Relaxed structures: P63mc MoN(10-10) on I4/mcm CuAl2(110)

3 cells of MoN(10-10) on 5 of CuAl2(110), with [1-21-3] along [1-13]; the film is strained by +3.8% and +0.9% in the plane and −1.6% along its normal. The learned potential PET-MAD placed the film on the substrate, for up to three pairs of terminations. DFT then relaxed up to 6 Å on each side of the interface, with the rest of the substrate held and the rest of the film rigid, and the same atoms of each slab alone.

The interface (Al60Cu30Mo72N72), relaxed in r2SCAN+rVV10:
234
Lattice="7.1868 4.2355 0 -9.5824 8.4711 0 0 0 40.32" pbc="T T F"
Al -0.008 0.748 7.207
Al -0.005 3.498 7.205
Al 4.786 3.497 7.205
Al -2.404 4.984 7.207
Al 2.387 4.984 7.207
Al -7.192 7.733 7.205
Al -2.401 7.733 7.205
Al 2.391 7.733 7.205
Al -4.8 9.219 7.207
Al -0.008 9.219 7.207
Al -2.4 2.121 8.456
Al 2.391 2.121 8.456
Al -4.796 6.357 8.456
Al -0.004 6.357 8.456
Al -2.4 10.592 8.456
Cu -3.598 4.24 9.344
Cu -1.201 4.241 9.341
Cu 1.194 4.24 9.344
Cu 3.59 4.241 9.341
Cu 5.985 4.24 9.344
Cu -8.388 8.476 9.341
Cu -5.993 8.476 9.344
Cu -3.597 8.476 9.341
Cu -1.202 8.476 9.344
Cu 1.195 8.476 9.341
Al -0.005 2.123 10.044
Al -7.192 6.359 10.044
Al -2.401 6.359 10.044
Al 2.39 6.359 10.044
Al -4.797 10.594 10.044
Al -2.398 3.469 11.437
Al 2.394 3.469 11.437
Al -4.794 5.017 11.44
Al -0.003 5.017 11.44
Al 4.788 5.017 11.44
Al -4.793 7.704 11.437
Al -0.002 7.704 11.437
Al -7.19 9.252 11.44
Al -2.399 9.252 11.44
Al -2.398 11.94 11.437
Al 0 2.118 12.764
Al -7.187 6.353 12.764
Al -2.396 6.353 12.764
Al 2.396 6.353 12.764
Al -4.791 10.589 12.764
Cu -1.197 4.238 13.548
Cu 5.989 4.237 13.537
Cu -3.595 8.469 13.547
Cu -3.601 4.238 13.571
Cu 1.199 4.238 13.562
Cu 3.596 4.236 13.563
Cu -8.387 8.471 13.563
Cu -5.993 8.47 13.566
Cu -1.191 8.47 13.571
Cu 1.197 8.474 13.571
Al -2.393 2.122 14.263
Al 2.394 2.119 14.282
Al 0 6.341 14.328
Al -4.789 6.368 14.332
Al -2.4 10.586 14.261
Al -0.028 0.774 15.676
Al 0.02 3.518 15.686
Al 4.814 3.466 15.678
Al -2.365 5.005 15.661
Al 2.405 4.952 15.711
Al -2.429 7.702 15.661
Al 2.374 7.717 15.706
Al -7.198 7.754 15.717
Al -4.815 9.193 15.685
Al 0.023 9.218 15.71
Al 2.386 2.118 16.889
Al 4.797 6.324 16.882
Al -2.398 10.614 16.877
Al 0.059 6.31 17.048
Al -4.86 6.401 17.064
Cu -3.596 4.297 17.735
Cu -1.199 8.405 17.741
Cu 3.592 4.097 17.81
Cu -1.167 4.266 17.803
Cu -3.636 8.44 17.798
Cu -8.4 8.597 17.8
Cu 5.986 4.235 17.871
Cu 1.2 8.466 17.948
Cu 1.231 4.23 18.01
Cu -6.042 8.498 18.05
Al -0.158 2.128 18.203
Al -2.4 6.354 18.248
Al 2.526 6.388 18.201
Al -0.128 10.541 18.198
Al -4.631 10.579 18.189
N -2.936 4.991 19.664
N 3.674 6.299 19.742
N -1.825 7.684 19.671
N -7.477 9.095 19.747
N 2.746 3.577 19.757
N -1.241 10.619 19.752
Mo -1.736 3.313 20.441
Mo 4.56 4.448 20.436
Mo -9.304 8.249 20.436
Mo -3 9.377 20.443
Mo 1.027 2.377 20.527
Mo -1.008 5.837 20.506
Mo -3.746 6.85 20.505
Mo 2.596 8.002 20.5
Mo -0.154 8.911 20.506
Mo -5.765 10.309 20.536
Mo 1.88 5.342 20.573
Mo -6.634 7.34 20.581
N 0.098 4.183 21.131
N -5.495 5.632 21.108
N 0.737 7.045 21.102
N -4.847 8.497 21.134
N -0.845 1.435 21.158
N -3.897 11.253 21.156
N -3.135 3.503 22.037
N -2.411 6.339 22.021
N -1.572 9.149 22.036
N 2.447 2.09 22.104
N 3.207 4.929 22.09
N -8.032 7.746 22.09
Mo 4.232 3.203 22.748
Mo -3.339 8.182 22.75
Mo 0.633 1.089 22.751
Mo -1.389 4.589 22.75
Mo 2.254 6.753 22.76
Mo 0.204 10.221 22.764
Mo 1.38 3.795 22.883
Mo -4.213 5.209 22.855
Mo 5.019 5.927 22.874
Mo -0.579 7.345 22.865
Mo -6.174 8.762 22.884
Mo -2.616 10.862 22.875
N -0.417 2.816 23.637
N 6.046 4.204 23.626
N 0.45 5.622 23.632
N -5.14 7.016 23.629
N 1.186 8.448 23.631
N -4.411 9.855 23.64
N 2.918 3.481 24.485
N -2.674 4.891 24.465
N 3.505 6.365 24.486
N -2.081 7.77 24.471
N -7.669 9.181 24.488
N -1.073 10.532 24.484
Mo 1.052 2.591 25.274
Mo -1.829 3.016 25.288
Mo 4.673 4.71 25.28
Mo 1.787 5.124 25.294
Mo -0.917 6.122 25.28
Mo -3.803 6.536 25.294
Mo -6.507 7.533 25.28
Mo 2.649 8.239 25.274
Mo -0.232 8.664 25.288
Mo -2.941 9.651 25.274
Mo -5.822 10.075 25.288
Mo -2.206 12.183 25.294
N -0.642 1.363 26.076
N -0.113 4.253 26.082
N -5.703 5.665 26.082
N 0.955 7.011 26.076
N -4.634 8.423 26.076
N -4.106 11.312 26.082
N 2.352 2.107 26.943
N -3.238 3.519 26.943
N 3.237 4.904 26.936
N -2.353 6.316 26.936
N -7.943 7.727 26.936
N -1.64 9.166 26.943
Mo 1.385 3.933 27.605
Mo -4.205 5.345 27.605
Mo 5.061 6.039 27.614
Mo -0.529 7.451 27.614
Mo -6.119 8.863 27.614
Mo -2.608 10.992 27.605
Mo 0.624 0.967 27.846
Mo 4.135 3.099 27.839
Mo -1.455 4.511 27.839
Mo 2.221 6.614 27.846
Mo -3.369 8.026 27.846
Mo 0.142 10.158 27.839
N -0.345 2.792 28.534
N 5.948 4.229 28.533
N 0.358 5.641 28.533
N -5.232 7.052 28.533
N 1.252 8.44 28.534
N -4.338 9.852 28.534
N 2.691 3.526 29.394
N -2.899 4.938 29.394
N 3.705 6.295 29.39
N -1.885 7.707 29.39
N -7.474 9.119 29.39
N -1.302 10.586 29.394
Mo 1.013 2.33 30.197
Mo -1.774 3.259 30.174
Mo 4.524 4.463 30.191
Mo 1.851 5.374 30.161
Mo -1.066 5.875 30.191
Mo -3.739 6.786 30.161
Mo -6.656 7.287 30.191
Mo 2.61 7.977 30.197
Mo -0.176 8.906 30.174
Mo -2.98 9.389 30.197
Mo -5.766 10.318 30.174
Mo -2.142 12.433 30.161
N -0.881 1.407 30.923
N 0.097 4.185 30.924
N -5.493 5.597 30.924
N 0.716 7.054 30.923
N -4.874 8.466 30.923
N -3.896 11.244 30.924
N 2.429 2.071 32.054
N -3.161 3.483 32.054
N 3.174 4.915 32.052
N -2.416 6.327 32.052
N -8.006 7.739 32.052
N -1.564 9.131 32.054
Mo 0.545 1.088 32.426
Mo 4.28 3.163 32.425
Mo -1.309 4.575 32.425
Mo 2.142 6.735 32.426
Mo -3.448 8.147 32.426
Mo 0.288 10.222 32.425
Mo 1.231 3.797 32.532
Mo -4.359 5.209 32.532
Mo 5.117 5.862 32.52
Mo -0.473 7.274 32.52
Mo -6.062 8.685 32.52
Mo -2.762 10.857 32.532
N -0.442 2.784 33.21
N 6.031 4.173 33.201
N 0.441 5.585 33.201
N -5.149 6.997 33.201
N 1.155 8.432 33.21
N -4.435 9.844 33.21
